Relaxed structures from a DFT study of the etch step *PtF4 + *F → PtF5(g) (the Pt is an adatom, and takes F from the terrace) on Pt(111) with 0.9 F per nm² on its terrace

They can include metastable forms and reference structures, such as a clean host or a free molecule. Learned potentials proposed many of the starting structures, and made any amorphous part.

A slab (5 F and 65 Pt atoms), relaxed in r2SCAN+rVV10 with the first 32 atoms held:
70
Lattice="11.1024 0 0 -5.5512 9.615 0 0 0 22.5" pbc="T T F"
Pt 0 1.603 6
Pt 2.776 1.603 6
Pt 5.551 1.603 6
Pt 8.327 1.603 6
Pt -1.388 4.006 6
Pt 1.388 4.006 6
Pt 4.163 4.006 6
Pt 6.939 4.006 6
Pt -2.776 6.41 6
Pt 0 6.41 6
Pt 2.776 6.41 6
Pt 5.551 6.41 6
Pt -4.163 8.814 6
Pt -1.388 8.814 6
Pt 1.388 8.814 6
Pt 4.163 8.814 6
Pt 1.388 0.801 8.266
Pt 4.163 0.801 8.266
Pt 6.939 0.801 8.266
Pt 9.715 0.801 8.266
Pt 0 3.205 8.266
Pt 2.776 3.205 8.266
Pt 5.551 3.205 8.266
Pt 8.327 3.205 8.266
Pt -1.388 5.609 8.266
Pt 1.388 5.609 8.266
Pt 4.163 5.609 8.266
Pt 6.939 5.609 8.266
Pt -2.776 8.012 8.266
Pt 0 8.012 8.266
Pt 2.776 8.012 8.266
Pt 5.551 8.012 8.266
Pt 2.774 0.019 10.497
Pt 5.54 0.041 10.508
Pt 8.306 0.05 10.496
Pt 0 0.054 10.511
Pt -1.39 2.443 10.531
Pt 1.381 2.438 10.491
Pt 4.158 2.443 10.489
Pt 6.924 2.453 10.502
Pt 2.754 4.849 10.505
Pt -2.777 4.856 10.522
Pt -0.031 4.868 10.5
Pt 5.534 4.86 10.498
Pt -1.377 7.258 10.546
Pt 4.155 7.263 10.49
Pt 1.403 7.247 10.567
Pt 6.894 7.242 10.561
Pt 1.382 4.139 12.689
Pt 4.144 4.057 12.742
Pt -0.026 1.724 12.81
Pt 2.772 1.701 12.768
Pt 5.528 1.716 12.81
Pt 8.268 1.73 12.793
Pt 6.858 4.135 12.78
Pt -1.536 4.168 12.783
Pt -2.802 6.594 12.82
Pt 2.726 6.619 12.776
Pt 5.588 6.62 12.805
Pt -4.151 8.987 12.815
Pt -1.409 8.972 12.838
Pt 1.338 8.993 12.818
Pt 4.126 8.999 12.755
Pt -0.073 6.587 12.855
F 4.202 6.359 14.395
F -1.253 4.074 14.907
F 0.676 2.136 15.095
Pt 0.726 4.095 15.143
F 0.608 6.061 15.068
F 2.62 4.089 15.44

A slab (5 F and 65 Pt atoms), relaxed in r2SCAN+rVV10 with the first 32 atoms held:
70
Lattice="11.1024 0 0 -5.5512 9.615 0 0 0 22.5" pbc="T T F"
Pt 0 1.603 6
Pt 2.776 1.603 6
Pt 5.551 1.603 6
Pt 8.327 1.603 6
Pt -1.388 4.006 6
Pt 1.388 4.006 6
Pt 4.163 4.006 6
Pt 6.939 4.006 6
Pt -2.776 6.41 6
Pt 0 6.41 6
Pt 2.776 6.41 6
Pt 5.551 6.41 6
Pt -4.163 8.814 6
Pt -1.388 8.814 6
Pt 1.388 8.814 6
Pt 4.163 8.814 6
Pt 1.388 0.801 8.266
Pt 4.163 0.801 8.266
Pt 6.939 0.801 8.266
Pt 9.715 0.801 8.266
Pt 0 3.205 8.266
Pt 2.776 3.205 8.266
Pt 5.551 3.205 8.266
Pt 8.327 3.205 8.266
Pt -1.388 5.609 8.266
Pt 1.388 5.609 8.266
Pt 4.163 5.609 8.266
Pt 6.939 5.609 8.266
Pt -2.776 8.012 8.266
Pt 0 8.012 8.266
Pt 2.776 8.012 8.266
Pt 5.551 8.012 8.266
Pt 1.345 2.392 10.544
Pt 4.126 2.379 10.518
Pt 6.909 2.37 10.502
Pt 9.69 2.377 10.507
Pt 2.74 4.754 10.499
Pt 5.518 4.784 10.53
Pt 8.297 4.768 10.495
Pt -1.426 7.181 10.488
Pt 1.369 7.176 10.505
Pt 4.139 7.191 10.491
Pt 6.891 7.184 10.515
Pt -0.032 9.576 10.497
Pt 2.749 9.596 10.488
Pt 5.539 9.606 10.497
Pt -0.036 4.808 10.564
Pt -2.775 9.563 10.559
Pt 2.681 6.345 12.688
Pt 1.365 8.778 12.741
Pt -0.117 1.513 12.838
Pt 2.64 1.496 12.816
Pt 5.493 1.475 12.778
Pt 8.249 1.532 12.81
Pt 4.11 3.808 12.778
Pt -1.507 3.881 12.819
Pt 6.87 3.901 12.793
Pt -2.904 6.293 12.757
Pt -0.144 6.27 12.773
Pt 5.477 6.341 12.812
Pt -4.307 8.749 12.818
Pt -1.576 8.749 12.802
Pt 4.092 8.771 12.768
Pt 1.28 3.862 12.85
F -0.654 7.679 14.393
F 4.034 4.077 14.904
F 1.388 4.718 15.066
Pt 3.041 5.788 15.141
F 4.771 6.708 15.092
F 2.114 7.44 15.44

A slab (5 F and 65 Pt atoms), relaxed in r2SCAN+rVV10 with the first 32 atoms held:
70
Lattice="11.1024 0 0 -5.5512 9.615 0 0 0 22.5" pbc="T T F"
Pt 0 1.603 6
Pt 2.776 1.603 6
Pt 5.551 1.603 6
Pt 8.327 1.603 6
Pt -1.388 4.006 6
Pt 1.388 4.006 6
Pt 4.163 4.006 6
Pt 6.939 4.006 6
Pt -2.776 6.41 6
Pt 0 6.41 6
Pt 2.776 6.41 6
Pt 5.551 6.41 6
Pt -4.163 8.814 6
Pt -1.388 8.814 6
Pt 1.388 8.814 6
Pt 4.163 8.814 6
Pt 1.388 0.801 8.266
Pt 4.163 0.801 8.266
Pt 6.939 0.801 8.266
Pt 9.715 0.801 8.266
Pt 0 3.205 8.266
Pt 2.776 3.205 8.266
Pt 5.551 3.205 8.266
Pt 8.327 3.205 8.266
Pt -1.388 5.609 8.266
Pt 1.388 5.609 8.266
Pt 4.163 5.609 8.266
Pt 6.939 5.609 8.266
Pt -2.776 8.012 8.266
Pt 0 8.012 8.266
Pt 2.776 8.012 8.266
Pt 5.551 8.012 8.266
Pt 2.775 0.018 10.494
Pt 8.326 0.025 10.495
Pt -1.379 2.433 10.497
Pt 1.388 2.421 10.521
Pt 4.162 2.421 10.522
Pt 6.929 2.434 10.497
Pt -2.776 4.843 10.495
Pt 0.003 4.831 10.511
Pt 2.775 4.805 10.486
Pt 5.546 4.831 10.511
Pt -4.163 7.236 10.506
Pt -1.389 7.236 10.506
Pt 1.395 7.228 10.521
Pt 4.154 7.227 10.521
Pt 0.023 9.613 10.555
Pt 5.527 9.614 10.554
Pt 8.325 1.733 12.742
Pt 2.774 6.371 12.721
Pt 2.773 1.615 12.8
Pt 0 1.675 12.806
Pt 5.547 1.676 12.806
Pt 1.326 3.997 12.781
Pt 4.222 3.997 12.781
Pt -1.421 4.091 12.791
Pt 6.968 4.091 12.791
Pt -2.777 6.476 12.813
Pt -0.032 6.502 12.781
Pt 5.58 6.502 12.781
Pt -4.133 8.874 12.813
Pt -1.422 8.874 12.812
Pt 1.327 8.955 12.796
Pt 4.22 8.954 12.797
F 2.767 8.888 14.375
F 1.365 4.296 14.912
F 4.184 4.303 14.915
Pt 2.771 5.689 15.197
F 1.321 6.902 15.491
F 4.213 6.91 15.496

A slab (5 F and 65 Pt atoms), relaxed in r2SCAN+rVV10 with the first 32 atoms held:
70
Lattice="11.1024 0 0 -5.5512 9.615 0 0 0 25" pbc="T T F"
Pt 0 1.603 6
Pt 2.776 1.603 6
Pt 5.551 1.603 6
Pt 8.327 1.603 6
Pt -1.388 4.006 6
Pt 1.388 4.006 6
Pt 4.163 4.006 6
Pt 6.939 4.006 6
Pt -2.776 6.41 6
Pt 0 6.41 6
Pt 2.776 6.41 6
Pt 5.551 6.41 6
Pt -4.163 8.814 6
Pt -1.388 8.814 6
Pt 1.388 8.814 6
Pt 4.163 8.814 6
Pt 1.388 0.801 8.266
Pt 4.163 0.801 8.266
Pt 6.939 0.801 8.266
Pt 9.715 0.801 8.266
Pt 0 3.205 8.266
Pt 2.776 3.205 8.266
Pt 5.551 3.205 8.266
Pt 8.327 3.205 8.266
Pt -1.388 5.609 8.266
Pt 1.388 5.609 8.266
Pt 4.163 5.609 8.266
Pt 6.939 5.609 8.266
Pt -2.776 8.012 8.266
Pt 0 8.012 8.266
Pt 2.776 8.012 8.266
Pt 5.551 8.012 8.266
Pt 2.773 0.016 10.498
Pt 5.539 0.037 10.507
Pt 8.306 0.047 10.496
Pt 0 0.053 10.513
Pt -1.391 2.442 10.531
Pt 1.382 2.435 10.492
Pt 4.158 2.44 10.489
Pt 6.924 2.449 10.503
Pt 2.754 4.845 10.505
Pt -2.778 4.852 10.521
Pt -0.031 4.865 10.499
Pt 5.533 4.857 10.499
Pt -1.379 7.255 10.543
Pt 4.155 7.26 10.49
Pt 1.403 7.244 10.565
Pt 6.894 7.238 10.561
Pt 4.143 4.047 12.742
Pt 1.38 4.129 12.688
Pt -0.025 1.712 12.811
Pt 2.773 1.69 12.768
Pt 5.528 1.707 12.811
Pt 8.268 1.721 12.792
Pt 6.857 4.125 12.78
Pt -1.535 4.159 12.782
Pt -2.8 6.584 12.819
Pt 2.724 6.61 12.775
Pt 5.589 6.611 12.804
Pt -4.15 8.976 12.815
Pt -1.408 8.962 12.837
Pt 1.338 8.984 12.817
Pt 4.126 8.988 12.756
Pt -0.072 6.579 12.85
F 4.201 6.34 14.391
F -1.25 4.077 14.906
F 0.66 2.121 15.084
Pt 0.728 4.081 15.142
F 0.629 6.045 15.078
F 2.623 4.057 15.437

A molecule (5 F and 1 Pt atoms, net moment 1 μB), relaxed in r2SCAN+rVV10:
6
pbc="F F F"
Pt 0.174 -0.088 -0.178
F -1.048 0.532 1.068
F -0.403 -1.855 0.023
F 0.84 1.634 -0.469
F -1.035 0.143 -1.585
F 1.471 -0.365 1.141

A slab (5 F and 65 Pt atoms), relaxed in r2SCAN+rVV10 with the first 32 atoms held:
70
Lattice="11.1024 0 0 -5.5512 9.615 0 0 0 25" pbc="T T F"
Pt 0 1.603 6
Pt 2.776 1.603 6
Pt 5.551 1.603 6
Pt 8.327 1.603 6
Pt -1.388 4.006 6
Pt 1.388 4.006 6
Pt 4.163 4.006 6
Pt 6.939 4.006 6
Pt -2.776 6.41 6
Pt 0 6.41 6
Pt 2.776 6.41 6
Pt 5.551 6.41 6
Pt -4.163 8.814 6
Pt -1.388 8.814 6
Pt 1.388 8.814 6
Pt 4.163 8.814 6
Pt 1.388 0.801 8.266
Pt 4.163 0.801 8.266
Pt 6.939 0.801 8.266
Pt 9.715 0.801 8.266
Pt 0 3.205 8.266
Pt 2.776 3.205 8.266
Pt 5.551 3.205 8.266
Pt 8.327 3.205 8.266
Pt -1.388 5.609 8.266
Pt 1.388 5.609 8.266
Pt 4.163 5.609 8.266
Pt 6.939 5.609 8.266
Pt -2.776 8.012 8.266
Pt 0 8.012 8.266
Pt 2.776 8.012 8.266
Pt 5.551 8.012 8.266
Pt 0.021 0.037 10.503
Pt 2.793 0.032 10.501
Pt 5.557 0.043 10.504
Pt 8.34 0.043 10.51
Pt -1.374 2.439 10.502
Pt 1.4 2.441 10.498
Pt 4.175 2.447 10.511
Pt 6.951 2.444 10.512
Pt -2.777 4.851 10.504
Pt 0.001 4.851 10.495
Pt 2.805 4.859 10.501
Pt -1.36 7.247 10.536
Pt 1.392 7.249 10.539
Pt -4.145 7.251 10.492
Pt 4.167 7.258 10.518
Pt 5.547 4.84 10.557
Pt 1.431 4.109 12.699
Pt 0.039 1.707 12.791
Pt 2.803 1.677 12.765
Pt 5.591 1.694 12.796
Pt 8.361 1.709 12.802
Pt -1.374 4.087 12.768
Pt 4.237 4.097 12.846
Pt 6.991 4.099 12.812
Pt -2.759 6.509 12.801
Pt -0.019 6.5 12.836
Pt 5.636 6.536 12.79
Pt 2.881 6.597 12.774
Pt -4.118 8.919 12.8
Pt -1.357 8.924 12.807
Pt 1.41 8.951 12.784
Pt 4.223 8.963 12.798
F 2.751 6.46 14.874
F 3.564 3.837 15.018
Pt 1.801 4.724 15.136
F 0.131 5.759 15.054
F 0.885 3.058 15.398
F 2.014 5.037 17.038

A slab (5 F and 65 Pt atoms), relaxed in r2SCAN+rVV10 with the first 32 atoms held:
70
Lattice="11.1024 0 0 -5.5512 9.615 0 0 0 25" pbc="T T F"
Pt 0 1.603 6
Pt 2.776 1.603 6
Pt 5.551 1.603 6
Pt 8.327 1.603 6
Pt -1.388 4.006 6
Pt 1.388 4.006 6
Pt 4.163 4.006 6
Pt 6.939 4.006 6
Pt -2.776 6.41 6
Pt 0 6.41 6
Pt 2.776 6.41 6
Pt 5.551 6.41 6
Pt -4.163 8.814 6
Pt -1.388 8.814 6
Pt 1.388 8.814 6
Pt 4.163 8.814 6
Pt 1.388 0.801 8.266
Pt 4.163 0.801 8.266
Pt 6.939 0.801 8.266
Pt 9.715 0.801 8.266
Pt 0 3.205 8.266
Pt 2.776 3.205 8.266
Pt 5.551 3.205 8.266
Pt 8.327 3.205 8.266
Pt -1.388 5.609 8.266
Pt 1.388 5.609 8.266
Pt 4.163 5.609 8.266
Pt 6.939 5.609 8.266
Pt -2.776 8.012 8.266
Pt 0 8.012 8.266
Pt 2.776 8.012 8.266
Pt 5.551 8.012 8.266
Pt 4.166 2.369 10.512
Pt 6.938 2.369 10.512
Pt 0.001 4.759 10.497
Pt 2.777 4.777 10.514
Pt 5.551 4.779 10.501
Pt 8.326 4.777 10.513
Pt -1.397 7.187 10.493
Pt 1.399 7.187 10.493
Pt 4.171 7.184 10.502
Pt 6.933 7.184 10.502
Pt -2.78 9.588 10.508
Pt 0 9.58 10.515
Pt 2.782 9.589 10.508
Pt 5.552 9.592 10.496
Pt 1.393 2.392 10.556
Pt 9.711 2.392 10.557
Pt 0.002 6.332 12.686
Pt 0.003 1.466 12.805
Pt 2.801 1.49 12.81
Pt 5.553 1.515 12.804
Pt 8.306 1.492 12.81
Pt -1.417 3.868 12.821
Pt 1.42 3.868 12.821
Pt 4.187 3.92 12.786
Pt 6.918 3.921 12.786
Pt 5.553 6.328 12.797
Pt -2.8 6.353 12.764
Pt 2.803 6.354 12.765
Pt -4.164 8.731 12.799
Pt -1.387 8.73 12.798
Pt 1.393 8.732 12.798
Pt 4.169 8.732 12.798
F -1.377 4.394 14.909
F 1.377 4.386 14.909
Pt 0.004 5.824 15.154
F -1.36 7.168 15.308
F 1.379 7.158 15.306
F 0.004 5.428 17.052
